Relaxed structures: I-42d SiO2(100) on I4/mcm Ba3SiO5(112)

2 cells of SiO2(100) on 1 of Ba3SiO5(112), with [001] along [11-1]; the film is strained by +5.0% and +4.2% in the plane and +0.0% along its normal. The learned potential PET-MAD placed the film on the substrate, for up to three pairs of terminations. DFT then relaxed up to 6 Å on each side of the interface, with the rest of the substrate held and the rest of the film rigid, and the same atoms of each slab alone.

The interface (30 Ba, 114 O and 42 Si atoms), relaxed in r2SCAN+rVV10:
186
Lattice="7.6082 0 0 0 10.2555 0 0 0 51.84" pbc="T T F"
Ba 6.885 0.659 6.604
O 4.858 2.615 6.8
Ba 4.019 5.112 6.761
Ba 0.96 7.552 7.743
O 6.074 8.958 7.708
O 6.083 6.344 7.857
O 3.689 7.572 7.876
O 1.861 5.057 8.018
O 1.148 0.052 8.062
Si 5.267 7.684 8.309
Si 5.233 2.584 8.379
Ba 1.876 2.54 8.646
O 6.857 2.461 8.563
O 4.534 1.314 9.137
O 4.634 3.926 9.106
O 5.251 7.791 9.953
Ba 3.133 9.604 9.998
Ba 6.911 5.059 10.144
Ba 3.138 5.839 10.216
Ba 6.909 10.253 10.222
O 0.89 7.673 10.385
O 1.75 1.252 11.341
O 1.756 3.869 11.338
Ba 4.349 2.553 11.566
O 7.036 2.576 11.751
O 4.848 0 12.033
Si 1.044 2.564 12.033
O 4.848 5.128 12.033
Si 1.044 7.692 12.033
O 2.656 7.692 12.34
Ba 5.32 7.692 12.55
O 0.318 6.378 12.696
O 0.318 9.005 12.696
O 1.203 2.564 13.666
Ba 2.772 0 13.927
Ba 6.576 0.7 13.927
Ba 6.576 4.428 13.927
Ba 2.772 5.128 13.927
O 4.342 2.564 14.188
O 5.227 6.378 15.158
O 5.227 9.005 15.158
Ba 0.225 7.692 15.304
O 2.888 7.692 15.514
O 0.696 0 15.821
Si 4.5 2.564 15.821
O 0.696 5.128 15.821
Si 4.5 7.692 15.821
O 6.112 2.564 16.128
Ba 1.168 2.564 16.338
O 3.773 1.25 16.484
O 3.773 3.877 16.484
O 4.659 7.692 17.454
Ba 6.228 0 17.715
Ba 6.228 5.128 17.715
Ba 2.424 5.827 17.715
Ba 2.424 9.556 17.715
O 0.19 7.692 17.976
O 1.075 1.25 18.946
O 1.075 3.877 18.946
Ba 3.681 2.564 19.092
O 6.344 2.564 19.302
Si 0.33 2.556 19.608
O 4.096 5.183 19.61
Si 0.245 7.721 19.624
O 4.171 10.25 19.578
O 1.833 7.718 20.08
O 7.086 6.392 20.183
Ba 4.584 7.784 20.246
O 7.098 9.039 20.231
O 0.479 2.561 21.243
Ba 1.852 5.108 21.214
Ba 1.939 0.168 21.408
Ba 5.761 4.458 21.431
Ba 5.881 0.646 21.709
O 3.709 2.288 21.707
O 3.956 9.42 22.773
O 0.011 5.106 22.943
O 4.955 7.014 23.182
Si 3.657 2.716 23.283
O 2.884 4.167 23.385
Ba 7.557 7.452 23.438
O 0.269 10.159 23.482
O 5.203 2.982 23.753
Si 4.069 8.22 23.804
Ba 0.335 3.03 24.007
O 2.785 1.721 24.219
O 2.684 7.686 24.443
Ba 4.301 5.311 24.987
O 4.911 8.823 25.239
Ba 1.802 10.057 25.282
O 6.766 6.194 25.699
O 6.43 3.074 26.548
Si 5.232 9.156 26.756
O 6.057 0.33 26.918
Si 6.924 6.609 27.188
Si 6.638 1.702 27.484
O 6.031 7.964 27.543
O 3.871 9.469 27.631
O 0.841 6.95 27.693
O 0.605 1.411 27.796
Si 5.791 3.917 27.847
O 4.197 4.307 27.762
O 6.533 5.3 28.187
O 5.951 2.524 28.762
O 2.632 2.646 28.941
Si 3.282 4.103 29.117
Si 1.526 6.736 29.131
Si 3.334 9.231 29.137
Si 1.503 1.532 29.161
O 2.135 5.226 29.282
O 2.765 7.74 29.254
O 2.189 0.095 29.443
O 4.505 9.271 30.23
O 0.558 2.051 30.35
O 4.331 4.087 30.34
O 0.468 7.146 30.282
O 6.266 0.492 31.293
O 6.237 5.626 31.286
Si 7.175 1.779 31.592
Si 5.32 4.343 31.592
Si 7.175 6.907 31.592
Si 5.32 9.471 31.592
O 6.25 3.063 31.979
O 6.25 8.191 31.979
O 0.547 1.361 32.809
O 4.342 4.76 32.81
O 0.547 6.489 32.809
O 4.342 9.887 32.81
O 2.442 3.063 33.651
O 2.442 8.19 33.651
Si 1.516 1.78 34.035
Si 3.371 4.343 34.034
Si 1.516 6.907 34.035
Si 3.371 9.471 34.034
O 2.446 0.499 34.422
O 2.446 5.627 34.422
O 0.538 2.196 35.252
O 4.351 3.925 35.252
O 0.538 7.324 35.252
O 4.351 9.053 35.252
O 6.247 0.499 36.094
O 6.247 5.626 36.094
Si 7.175 1.779 36.477
Si 5.32 4.343 36.477
Si 7.175 6.907 36.477
Si 5.32 9.471 36.477
O 6.25 3.063 36.864
O 6.25 8.191 36.864
O 0.547 1.361 37.694
O 4.342 4.76 37.695
O 0.547 6.489 37.694
O 4.342 9.887 37.695
O 2.442 3.063 38.536
O 2.442 8.19 38.536
Si 1.516 1.78 38.92
Si 3.371 4.343 38.919
Si 1.516 6.907 38.92
Si 3.371 9.471 38.919
O 2.446 0.499 39.307
O 2.446 5.627 39.307
O 0.601 2.148 40.203
O 4.314 3.951 40.165
O 0.601 7.275 40.203
O 4.314 9.079 40.165
O 6.226 0.515 40.938
O 6.226 5.643 40.938
Si 7.118 1.794 41.336
Si 7.118 6.922 41.336
Si 5.306 4.37 41.367
Si 5.306 9.497 41.367
O 6.253 3.095 41.672
O 6.253 8.223 41.672
O 4.431 4.761 42.645
O 4.431 9.889 42.645
O 0.377 1.405 42.689
O 0.377 6.532 42.689
O 2.419 3.089 43.056
O 2.419 8.217 43.056
Si 1.827 1.659 43.272
Si 1.827 6.787 43.272
Si 3.487 4.209 43.872
Si 3.487 9.337 43.872
O 2.453 0.435 43.998
O 2.453 5.562 43.998
O 4.048 3.59 45.136
O 4.048 8.718 45.136

The strained slab of I-42d SiO2(100) alone (64 O and 32 Si atoms), relaxed in r2SCAN+rVV10:
96
Lattice="7.6082 0 0 0 10.2555 0 0 0 32" pbc="T T F"
O 6.086 3.15 6.609
O 6.086 8.277 6.609
O 6.052 0.587 7.683
O 6.053 5.714 7.684
Si 6.634 2.093 7.779
Si 5.502 4.198 7.771
Si 6.635 7.221 7.779
Si 5.501 9.326 7.771
O 0.613 1.88 7.979
O 3.907 4.374 7.965
O 0.614 7.009 7.979
O 3.907 9.499 7.964
O 6.065 3.146 8.94
O 6.064 8.274 8.94
Si 1.394 1.646 9.392
O 2.642 2.644 9.429
Si 3.144 4.168 9.39
Si 1.394 6.774 9.392
O 2.643 7.771 9.431
Si 3.144 9.295 9.39
O 1.934 0.117 9.516
O 1.934 5.245 9.516
O 0.392 2.07 10.577
O 4.2 4.292 10.588
O 0.392 7.198 10.577
O 4.2 9.42 10.587
O 6.109 0.597 11.536
O 6.109 5.724 11.535
Si 7.032 1.881 11.852
Si 5.177 4.446 11.852
Si 7.032 7.009 11.852
Si 5.177 9.573 11.852
O 6.107 3.166 12.239
O 6.107 8.293 12.239
O 0.403 1.463 13.069
O 4.198 4.862 13.07
O 0.403 6.591 13.069
O 4.198 9.99 13.07
O 2.299 3.165 13.911
O 2.299 8.293 13.911
Si 1.372 1.882 14.295
Si 3.228 4.445 14.295
Si 1.372 7.01 14.295
Si 3.228 9.573 14.295
O 2.303 0.602 14.682
O 2.303 5.729 14.682
O 0.394 2.298 15.512
O 4.207 4.027 15.512
O 0.394 7.426 15.512
O 4.207 9.155 15.512
O 6.103 0.601 16.354
O 6.103 5.729 16.354
Si 7.032 1.881 16.737
Si 5.177 4.446 16.737
Si 7.032 7.009 16.737
Si 5.177 9.573 16.737
O 6.107 3.166 17.124
O 6.107 8.293 17.124
O 0.403 1.463 17.954
O 4.198 4.862 17.955
O 0.403 6.591 17.954
O 4.198 9.99 17.955
O 2.299 3.165 18.796
O 2.299 8.293 18.796
Si 1.372 1.882 19.18
Si 3.228 4.445 19.18
Si 1.372 7.01 19.18
Si 3.228 9.573 19.18
O 2.303 0.602 19.567
O 2.303 5.729 19.567
O 4.17 4.053 20.425
O 4.17 9.181 20.425
O 0.457 2.25 20.463
O 0.457 7.378 20.463
O 6.083 0.617 21.198
O 6.083 5.745 21.198
Si 6.975 1.896 21.596
Si 5.162 4.472 21.628
Si 6.975 7.024 21.596
Si 5.162 9.6 21.628
O 6.109 3.197 21.932
O 6.109 8.325 21.932
O 0.234 1.507 22.95
O 4.287 4.864 22.905
O 0.234 6.635 22.95
O 4.287 9.992 22.905
O 2.276 3.191 23.317
O 2.276 8.319 23.317
Si 1.683 1.761 23.532
Si 1.683 6.889 23.532
Si 3.343 4.311 24.132
Si 3.343 9.439 24.132
O 2.309 0.537 24.258
O 2.309 5.665 24.258
O 3.905 3.692 25.396
O 3.905 8.82 25.396
